Relaxed surfaces of Mg3TiNi2 (Fd-3m)

Miller indices refer to the conventional cell with roughly a = 11.5 Å. A slab's termination, or an adsorbate's site, needn't be the most stable one. Unless it was free, the lattice is the bulk crystal's, which may come from another functional.

A (111) slab with O added as an adsorbate (48 Mg, 32 Ni, 1 O and 16 Ti atoms), relaxed in RPBE with the first 69 atoms held:
97
Lattice="8.3213 0 0 0 14.4129 0 0 0 28.2887" pbc="T T F"
Ti 2.08 1.251 6.226
Mg 2.08 4.244 6.633
Mg 6.241 10.998 6.644
Mg 4.648 14.093 6.621
Mg 7.834 14.093 6.621
Mg 0.153 7.116 6.657
Mg 4.007 7.116 6.657
Ni 2.08 14.109 8.027
Ni 0.77 1.969 8.053
Ni 3.39 1.969 8.053
Mg 6.241 1.784 8.212
Mg 4.668 4.535 8.229
Mg 7.814 4.535 8.229
Ni 6.241 6.898 8.185
Mg 2.08 8.962 8.228
Ni 4.935 9.155 8.182
Ni 7.547 9.155 8.182
Mg 0.498 11.692 8.229
Mg 3.663 11.692 8.229
Ni 2.08 6.029 8.682
Ni 6.241 13.201 8.704
Ti 2.08 3.619 9.477
Ti 4.165 7.204 9.525
Ti 8.317 7.204 9.525
Ti 6.241 10.807 9.514
Ti 4.162 14.411 9.472
Ti 8.32 14.411 9.472
Ni 2.08 1.205 10.265
Ni 6.241 8.407 10.383
Mg 4.633 2.676 10.719
Mg 7.849 2.676 10.719
Mg 6.241 5.449 10.733
Mg 0.478 9.881 10.718
Mg 3.682 9.881 10.718
Mg 2.08 12.67 10.707
Ni 6.241 0.343 10.885
Ni 0.751 5.228 10.911
Ni 3.409 5.228 10.911
Ni 2.08 7.533 10.916
Ni 4.906 12.453 10.893
Ni 7.576 12.453 10.893
Mg 0.469 0.286 12.407
Mg 3.692 0.286 12.407
Mg 2.08 3.053 12.416
Mg 6.241 10.269 12.442
Mg 4.637 7.466 12.454
Mg 7.845 7.466 12.454
Ti 2.08 5.996 12.91
Ti 6.241 13.221 12.879
Mg 2.08 8.949 13.347
Mg 0.476 11.751 13.335
Mg 3.684 11.751 13.335
Mg 6.241 1.752 13.372
Mg 4.63 4.518 13.382
Mg 7.852 4.518 13.382
Ni 2.08 4.461 14.904
Ni 0.746 6.764 14.895
Ni 3.415 6.764 14.895
Ni 6.241 11.684 14.873
Ni 4.912 13.99 14.878
Ni 7.57 13.99 14.878
Mg 0.472 2.128 15.069
Mg 3.689 2.128 15.069
Mg 6.241 6.548 15.082
Mg 4.639 9.336 15.071
Mg 7.843 9.336 15.071
Mg 2.08 13.769 15.056
Ni 2.08 10.81 15.406
Ni 6.241 3.599 15.523
Ti 4.169 4.813 16.311
Ti 8.313 4.813 16.311
Ti 2.08 8.398 16.262
Ti 4.166 12.02 16.261
Ti 8.316 12.02 16.261
Ti 6.241 1.168 16.353
Ni 2.08 6.008 17.162
Ni 6.241 13.153 17.216
Mg 0.5 0.273 17.569
Mg 3.66 0.273 17.569
Mg 2.08 3.024 17.556
Mg 4.664 7.527 17.563
Mg 7.818 7.527 17.563
Ni 0.775 10.05 17.581
Ni 3.385 10.05 17.581
Mg 6.241 10.254 17.565
Ni 2.08 12.317 17.577
Ni 4.924 2.84 17.667
Ni 7.559 2.84 17.667
Ni 6.241 5.115 17.754
Mg 0.387 5.072 19.138
Mg 3.773 5.072 19.138
Mg 2.08 8.25 19.127
Mg 4.24 12.03 19.131
Mg 8.242 12.03 19.131
Mg 6.241 0.451 19.271
Ti 6.241 3.208 19.669
O 6.241 1.799 20.705

A (111) slab with O added as an adsorbate (48 Mg, 32 Ni, 1 O and 16 Ti atoms), relaxed in RPBE with the first 69 atoms held:
97
Lattice="8.3213 0 0 0 14.4129 0 0 0 28.2887" pbc="T T F"
Ti 2.08 1.251 6.226
Mg 2.08 4.244 6.633
Mg 6.241 10.998 6.644
Mg 4.648 14.093 6.621
Mg 7.834 14.093 6.621
Mg 0.153 7.116 6.657
Mg 4.007 7.116 6.657
Ni 2.08 14.109 8.027
Ni 0.77 1.969 8.053
Ni 3.39 1.969 8.053
Mg 6.241 1.784 8.212
Mg 4.668 4.535 8.229
Mg 7.814 4.535 8.229
Ni 6.241 6.898 8.185
Mg 2.08 8.962 8.228
Ni 4.935 9.155 8.182
Ni 7.547 9.155 8.182
Mg 0.498 11.692 8.229
Mg 3.663 11.692 8.229
Ni 2.08 6.029 8.682
Ni 6.241 13.201 8.704
Ti 2.08 3.619 9.477
Ti 4.165 7.204 9.525
Ti 8.317 7.204 9.525
Ti 6.241 10.807 9.514
Ti 4.162 14.411 9.472
Ti 8.32 14.411 9.472
Ni 2.08 1.205 10.265
Ni 6.241 8.407 10.383
Mg 4.633 2.676 10.719
Mg 7.849 2.676 10.719
Mg 6.241 5.449 10.733
Mg 0.478 9.881 10.718
Mg 3.682 9.881 10.718
Mg 2.08 12.67 10.707
Ni 6.241 0.343 10.885
Ni 0.751 5.228 10.911
Ni 3.409 5.228 10.911
Ni 2.08 7.533 10.916
Ni 4.906 12.453 10.893
Ni 7.576 12.453 10.893
Mg 0.469 0.286 12.407
Mg 3.692 0.286 12.407
Mg 2.08 3.053 12.416
Mg 6.241 10.269 12.442
Mg 4.637 7.466 12.454
Mg 7.845 7.466 12.454
Ti 2.08 5.996 12.91
Ti 6.241 13.221 12.879
Mg 2.08 8.949 13.347
Mg 0.476 11.751 13.335
Mg 3.684 11.751 13.335
Mg 6.241 1.752 13.372
Mg 4.63 4.518 13.382
Mg 7.852 4.518 13.382
Ni 2.08 4.461 14.904
Ni 0.746 6.764 14.895
Ni 3.415 6.764 14.895
Ni 6.241 11.684 14.873
Ni 4.912 13.99 14.878
Ni 7.57 13.99 14.878
Mg 0.472 2.128 15.069
Mg 3.689 2.128 15.069
Mg 6.241 6.548 15.082
Mg 4.639 9.336 15.071
Mg 7.843 9.336 15.071
Mg 2.08 13.769 15.056
Ni 2.08 10.81 15.406
Ni 6.241 3.599 15.523
Ti 6.22 1.188 16.305
Ti 4.159 4.781 16.308
Ti 2.08 8.406 16.267
Ti 4.164 12.024 16.257
Ti 8.318 12.021 16.257
Ti 0.022 4.816 16.356
Ni 2.122 6.032 17.22
Ni 6.242 13.192 17.167
Mg 4.665 7.516 17.543
Mg 0.489 0.274 17.553
Mg 3.635 0.271 17.565
Mg 2.068 3.015 17.587
Mg 7.826 7.522 17.562
Ni 0.774 10.069 17.586
Ni 3.395 10.07 17.582
Mg 6.242 10.254 17.558
Ni 2.078 12.324 17.59
Ni 4.933 2.831 17.75
Ni 7.56 2.82 17.652
Ni 6.252 5.105 17.687
Mg 6.212 0.675 19.128
Mg 3.853 5.041 19.126
Mg 2.112 8.323 19.132
Mg 4.296 12.089 19.119
Mg 8.182 12.092 19.118
Mg 0.584 5.205 19.273
Ti 6.6 3.715 19.674
O 7.806 4.434 20.716

A (111) slab (48 Mg, 32 Ni and 16 Ti atoms), relaxed in RPBE with the first 69 atoms held:
96
Lattice="8.3213 0 0 0 14.4129 0 0 0 28.2887" pbc="T T F"
Ti 2.08 1.251 6.226
Mg 2.08 4.244 6.633
Mg 6.241 10.998 6.644
Mg 4.648 14.093 6.621
Mg 7.834 14.093 6.621
Mg 0.153 7.116 6.657
Mg 4.007 7.116 6.657
Ni 2.08 14.109 8.027
Ni 0.77 1.969 8.053
Ni 3.39 1.969 8.053
Mg 6.241 1.784 8.212
Mg 4.668 4.535 8.229
Mg 7.814 4.535 8.229
Ni 6.241 6.898 8.185
Mg 2.08 8.962 8.228
Ni 4.935 9.155 8.182
Ni 7.547 9.155 8.182
Mg 0.498 11.692 8.229
Mg 3.663 11.692 8.229
Ni 2.08 6.029 8.682
Ni 6.241 13.201 8.704
Ti 2.08 3.619 9.477
Ti 4.165 7.204 9.525
Ti 8.317 7.204 9.525
Ti 6.241 10.807 9.514
Ti 4.162 14.411 9.472
Ti 8.32 14.411 9.472
Ni 2.08 1.205 10.265
Ni 6.241 8.407 10.383
Mg 4.633 2.676 10.719
Mg 7.849 2.676 10.719
Mg 6.241 5.449 10.733
Mg 0.478 9.881 10.718
Mg 3.682 9.881 10.718
Mg 2.08 12.67 10.707
Ni 6.241 0.343 10.885
Ni 0.751 5.228 10.911
Ni 3.409 5.228 10.911
Ni 2.08 7.533 10.916
Ni 4.906 12.453 10.893
Ni 7.576 12.453 10.893
Mg 0.469 0.286 12.407
Mg 3.692 0.286 12.407
Mg 2.08 3.053 12.416
Mg 6.241 10.269 12.442
Mg 4.637 7.466 12.454
Mg 7.845 7.466 12.454
Ti 2.08 5.996 12.91
Ti 6.241 13.221 12.879
Mg 2.08 8.949 13.347
Mg 0.476 11.751 13.335
Mg 3.684 11.751 13.335
Mg 6.241 1.752 13.372
Mg 4.63 4.518 13.382
Mg 7.852 4.518 13.382
Ni 2.08 4.461 14.904
Ni 0.746 6.764 14.895
Ni 3.415 6.764 14.895
Ni 6.241 11.684 14.873
Ni 4.912 13.99 14.878
Ni 7.57 13.99 14.878
Mg 0.472 2.128 15.069
Mg 3.689 2.128 15.069
Mg 6.241 6.548 15.082
Mg 4.639 9.336 15.071
Mg 7.843 9.336 15.071
Mg 2.08 13.769 15.056
Ni 2.08 10.81 15.406
Ni 6.241 3.599 15.523
Ti 6.241 1.186 16.314
Ti 0.003 4.805 16.318
Ti 4.158 4.805 16.318
Ti 2.08 8.411 16.273
Ti 0.004 12.014 16.264
Ti 4.157 12.014 16.264
Ni 2.08 6.018 17.087
Ni 6.241 13.187 17.105
Mg 0.506 0.27 17.563
Mg 3.655 0.27 17.563
Mg 2.08 3.02 17.579
Mg 4.658 7.525 17.559
Mg 7.824 7.525 17.559
Ni 0.774 10.063 17.605
Ni 3.387 10.063 17.605
Mg 6.241 10.256 17.56
Ni 2.08 12.319 17.603
Ni 4.931 2.834 17.737
Ni 7.552 2.834 17.737
Ni 6.241 5.107 17.762
Mg 2.08 8.224 19.143
Mg 4.309 12.099 19.134
Mg 8.173 12.099 19.134
Mg 6.241 0.558 19.161
Mg 0.483 5.122 19.168
Mg 3.678 5.122 19.168
Ti 6.241 3.547 19.564
